Relaxed structures from a DFT study of an adlayer of atomic C on Al/Co-terminated CoAl(110)

They can include metastable forms and reference structures, such as a clean host or a free molecule. Learned potentials proposed many of the starting structures, and made any amorphous part.

A slab (32 Al, 8 C and 32 Co atoms), relaxed in rev-vdW-DF2 with the first 32 atoms held:
72
Lattice="9.8332 0 0 -3.2777 9.2708 0 0 0 20" pbc="T T F"
Al 0 0 6
Co 2.458 0 6
Al 4.917 0 6
Co 7.375 0 6
Co -0.819 2.318 6
Al 1.639 2.318 6
Co 4.097 2.318 6
Al 6.555 2.318 6
Al -1.639 4.635 6
Co 0.819 4.635 6
Al 3.278 4.635 6
Co 5.736 4.635 6
Co -2.458 6.953 6
Al 0 6.953 6
Co 2.458 6.953 6
Al 4.917 6.953 6
Co 0.819 1.159 8.007
Al 3.278 1.159 8.007
Co 5.736 1.159 8.007
Al 8.194 1.159 8.007
Al 0 3.477 8.007
Co 2.458 3.477 8.007
Al 4.917 3.477 8.007
Co 7.375 3.477 8.007
Co -0.819 5.794 8.007
Al 1.639 5.794 8.007
Co 4.097 5.794 8.007
Al 6.555 5.794 8.007
Al -1.639 8.112 8.007
Co 0.819 8.112 8.007
Al 3.278 8.112 8.007
Co 5.736 8.112 8.007
Co 7.375 0 10.018
Al 9.83 0.002 9.993
Co -0.819 2.318 10.018
Al 1.639 2.318 9.981
Al 6.555 2.318 9.981
Al -1.635 4.633 9.993
Co 0.819 4.636 10.018
Al 3.275 4.637 9.993
Al 0 6.954 9.981
Co 2.459 6.953 10.018
Al 4.917 6.953 9.981
Al 1.642 9.269 9.993
Co 2.459 0.001 10.076
Co 4.098 2.318 10.077
Co 5.736 4.636 10.077
Co -2.458 6.953 10.077
Al 8.245 1.124 12.024
Al -0.049 3.512 12.025
Al 1.689 5.759 12.024
Al 3.23 8.147 12.024
Al 3.41 1.066 12.081
Al 4.787 3.569 12.079
Al 6.687 5.702 12.08
Al -1.768 8.205 12.079
Co 5.887 1.314 12.161
Co 0.916 1.352 12.16
Co 2.309 3.322 12.159
Co 7.28 3.284 12.159
Co -0.669 5.95 12.16
Co 4.195 5.987 12.16
Co 0.726 7.918 12.16
Co 5.588 7.957 12.159
C 9.784 0.035 12.729
C -1.588 4.6 12.729
C 3.229 4.67 12.729
C 1.69 9.235 12.73
C 2.09 2 13.272
C 6.108 2.636 13.272
C 5.367 6.636 13.273
C -0.447 7.272 13.272

A slab (32 Al, 8 C and 32 Co atoms), relaxed in rev-vdW-DF2 with the first 32 atoms held:
72
Lattice="9.8332 0 0 -3.2777 9.2708 0 0 0 20" pbc="T T F"
Al 0 0 6
Co 2.458 0 6
Al 4.917 0 6
Co 7.375 0 6
Co -0.819 2.318 6
Al 1.639 2.318 6
Co 4.097 2.318 6
Al 6.555 2.318 6
Al -1.639 4.635 6
Co 0.819 4.635 6
Al 3.278 4.635 6
Co 5.736 4.635 6
Co -2.458 6.953 6
Al 0 6.953 6
Co 2.458 6.953 6
Al 4.917 6.953 6
Co 0.819 1.159 8.007
Al 3.278 1.159 8.007
Co 5.736 1.159 8.007
Al 8.194 1.159 8.007
Al 0 3.477 8.007
Co 2.458 3.477 8.007
Al 4.917 3.477 8.007
Co 7.375 3.477 8.007
Co -0.819 5.794 8.007
Al 1.639 5.794 8.007
Co 4.097 5.794 8.007
Al 6.555 5.794 8.007
Al -1.639 8.112 8.007
Co 0.819 8.112 8.007
Al 3.278 8.112 8.007
Co 5.736 8.112 8.007
Al 4.906 0.008 9.992
Al 9.819 0.023 9.992
Al 1.628 2.325 9.982
Al 6.546 2.315 9.977
Co 9.003 2.333 10.024
Co 0.801 4.641 10.024
Al 3.252 4.641 9.992
Al 8.172 4.651 9.993
Al 0 6.963 9.977
Co 2.463 6.969 10.044
Al 4.919 6.952 9.963
Co 4.083 9.261 10.044
Co 2.451 0.007 10.071
Co 4.088 2.322 10.071
Co 5.712 4.622 10.061
Co -2.454 6.98 10.061
Al 8.206 1.165 12.028
Al -0.118 3.56 12.038
Al 1.637 5.781 12.028
Al 6.573 5.782 12.037
Al 3.361 1.1 12.073
Co 7.204 3.336 12.14
Al 4.749 3.582 12.091
Co -0.743 6.003 12.14
Co 4.178 5.991 12.114
Co 5.578 7.971 12.114
Al -1.794 8.235 12.091
Al 3.167 8.191 12.084
Co 5.836 1.345 12.154
Co 0.862 1.395 12.156
Co 2.249 3.358 12.156
Co 0.677 7.956 12.154
C 9.748 0.061 12.713
C 3.192 4.695 12.713
C 8.146 4.67 12.697
C 4.909 0.005 12.751
C 2.041 2.034 13.27
C 6.096 2.636 13.287
C 4.571 7.197 13.302
C -0.453 7.28 13.286

A slab (32 Al, 8 C and 32 Co atoms), relaxed in rev-vdW-DF2 with the first 32 atoms held:
72
Lattice="9.8332 0 0 -3.2777 9.2708 0 0 0 20" pbc="T T F"
Al 0 0 6
Co 2.458 0 6
Al 4.917 0 6
Co 7.375 0 6
Co -0.819 2.318 6
Al 1.639 2.318 6
Co 4.097 2.318 6
Al 6.555 2.318 6
Al -1.639 4.635 6
Co 0.819 4.635 6
Al 3.278 4.635 6
Co 5.736 4.635 6
Co -2.458 6.953 6
Al 0 6.953 6
Co 2.458 6.953 6
Al 4.917 6.953 6
Co 0.819 1.159 8.007
Al 3.278 1.159 8.007
Co 5.736 1.159 8.007
Al 8.194 1.159 8.007
Al 0 3.477 8.007
Co 2.458 3.477 8.007
Al 4.917 3.477 8.007
Co 7.375 3.477 8.007
Co -0.819 5.794 8.007
Al 1.639 5.794 8.007
Co 4.097 5.794 8.007
Al 6.555 5.794 8.007
Al -1.639 8.112 8.007
Co 0.819 8.112 8.007
Al 3.278 8.112 8.007
Co 5.736 8.112 8.007
Al 4.884 0.024 9.991
Al 9.801 0.024 9.991
Al 1.632 2.323 9.973
Al 6.548 2.322 9.973
Al 3.246 4.66 9.991
Al 8.162 4.659 9.991
Al -0.007 6.957 9.973
Al 4.909 6.958 9.973
Co -0.824 2.347 10.053
Co 4.093 2.347 10.053
Co 0.791 4.629 10.054
Co 5.707 4.629 10.053
Co -2.462 6.982 10.053
Co 2.454 6.982 10.053
Co -0.849 9.265 10.053
Co 4.069 9.265 10.053
Al 3.256 1.174 12.031
Al 8.171 1.174 12.032
Al 1.617 5.809 12.031
Al 6.533 5.809 12.032
Co 0.862 1.385 12.136
Co 5.778 1.386 12.136
Co 2.257 3.36 12.137
Co 7.174 3.36 12.138
Al -0.18 3.603 12.097
Al 4.736 3.603 12.096
Co -0.777 6.021 12.136
Co 4.14 6.021 12.137
Co 0.619 7.995 12.137
Co 5.535 7.996 12.137
Al -1.819 8.239 12.098
Al 3.098 8.239 12.097
C 4.812 0.073 12.718
C 9.728 0.073 12.718
C 3.174 4.707 12.719
C 8.09 4.708 12.719
C 1.192 2.632 13.295
C 6.109 2.632 13.297
C -0.448 7.269 13.296
C 4.47 7.268 13.297

A slab (32 Al, 8 C and 32 Co atoms), relaxed in rev-vdW-DF2 with the first 32 atoms held:
72
Lattice="9.8332 0 0 -3.2777 9.2708 0 0 0 20" pbc="T T F"
Al 0 0 6
Co 2.458 0 6
Al 4.917 0 6
Co 7.375 0 6
Co -0.819 2.318 6
Al 1.639 2.318 6
Co 4.097 2.318 6
Al 6.555 2.318 6
Al -1.639 4.635 6
Co 0.819 4.635 6
Al 3.278 4.635 6
Co 5.736 4.635 6
Co -2.458 6.953 6
Al 0 6.953 6
Co 2.458 6.953 6
Al 4.917 6.953 6
Co 0.819 1.159 8.007
Al 3.278 1.159 8.007
Co 5.736 1.159 8.007
Al 8.194 1.159 8.007
Al 0 3.477 8.007
Co 2.458 3.477 8.007
Al 4.917 3.477 8.007
Co 7.375 3.477 8.007
Co -0.819 5.794 8.007
Al 1.639 5.794 8.007
Co 4.097 5.794 8.007
Al 6.555 5.794 8.007
Al -1.639 8.112 8.007
Co 0.819 8.112 8.007
Al 3.278 8.112 8.007
Co 5.736 8.112 8.007
Al 0 0 9.992
Al 4.917 0 9.991
Co -0.819 2.318 10.033
Al 1.637 2.33 9.974
Al 6.558 2.305 9.975
Al -1.639 4.635 9.992
Al 3.278 4.635 9.991
Al 4.919 6.94 9.974
Co -2.458 6.953 10.033
Al -0.002 6.966 9.974
Co 2.464 0.021 10.052
Co 4.097 2.318 10.069
Co 5.731 4.615 10.052
Co 0.824 4.656 10.052
Co 2.458 6.953 10.069
Co 4.092 9.25 10.052
Al 8.261 1.115 12.035
Al -0.066 3.521 12.035
Al 6.622 5.75 12.035
Al -1.705 8.156 12.036
Al 3.375 1.087 12.083
Co 0.925 1.346 12.132
Co 5.875 1.319 12.15
Co 2.32 3.317 12.149
Co 7.27 3.289 12.133
Al 4.82 3.548 12.083
Al 1.735 5.723 12.083
Co -0.715 5.982 12.131
Co 4.235 5.955 12.149
Co 5.631 7.924 12.132
Co 0.682 7.951 12.149
Al 3.182 8.182 12.082
C 0 0 12.69
C -1.639 4.635 12.69
C 4.918 -0.001 12.753
C 3.277 4.636 12.753
C 2.022 2.043 13.294
C 6.172 2.593 13.295
C 0.381 6.679 13.295
C 4.536 7.227 13.296

A slab (32 Al and 32 Co atoms), relaxed in rev-vdW-DF2 with the first 32 atoms held:
64
Lattice="9.8332 0 0 -3.2777 9.2708 0 0 0 20" pbc="T T F"
Al 0 0 6
Co 2.458 0 6
Al 4.917 0 6
Co 7.375 0 6
Co -0.819 2.318 6
Al 1.639 2.318 6
Co 4.097 2.318 6
Al 6.555 2.318 6
Al -1.639 4.635 6
Co 0.819 4.635 6
Al 3.278 4.635 6
Co 5.736 4.635 6
Co -2.458 6.953 6
Al 0 6.953 6
Co 2.458 6.953 6
Al 4.917 6.953 6
Co 0.819 1.159 8.007
Al 3.278 1.159 8.007
Co 5.736 1.159 8.007
Al 8.194 1.159 8.007
Al 0 3.477 8.007
Co 2.458 3.477 8.007
Al 4.917 3.477 8.007
Co 7.375 3.477 8.007
Co -0.819 5.794 8.007
Al 1.639 5.794 8.007
Co 4.097 5.794 8.007
Al 6.555 5.794 8.007
Al -1.639 8.112 8.007
Co 0.819 8.112 8.007
Al 3.278 8.112 8.007
Co 5.736 8.112 8.007
Al 0 0 10.018
Co 2.458 0 9.999
Co 7.374 -0.001 9.999
Co -0.82 2.318 9.999
Al 1.639 2.317 10.019
Co 4.097 2.317 9.999
Al 6.555 2.317 10.02
Al -1.639 4.635 10.019
Co 0.819 4.635 9.999
Al 3.278 4.635 10.018
Co 5.736 4.636 9.998
Co -2.458 6.953 9.999
Al 0 6.953 10.018
Co 2.458 6.952 9.999
Al 4.916 6.953 10.019
Al 1.638 9.27 10.018
Co 0.817 1.158 11.94
Co 5.735 1.158 11.942
Co 2.46 3.477 11.94
Co 7.378 3.479 11.941
Co -0.82 5.794 11.941
Co 4.097 5.792 11.94
Co 0.82 8.112 11.94
Co 5.736 8.113 11.94
Al 3.276 1.158 12.143
Al 8.193 1.16 12.142
Al 0.001 3.477 12.142
Al 4.919 3.476 12.142
Al 1.639 5.794 12.142
Al 6.555 5.795 12.143
Al -1.639 8.112 12.142
Al 3.278 8.111 12.143
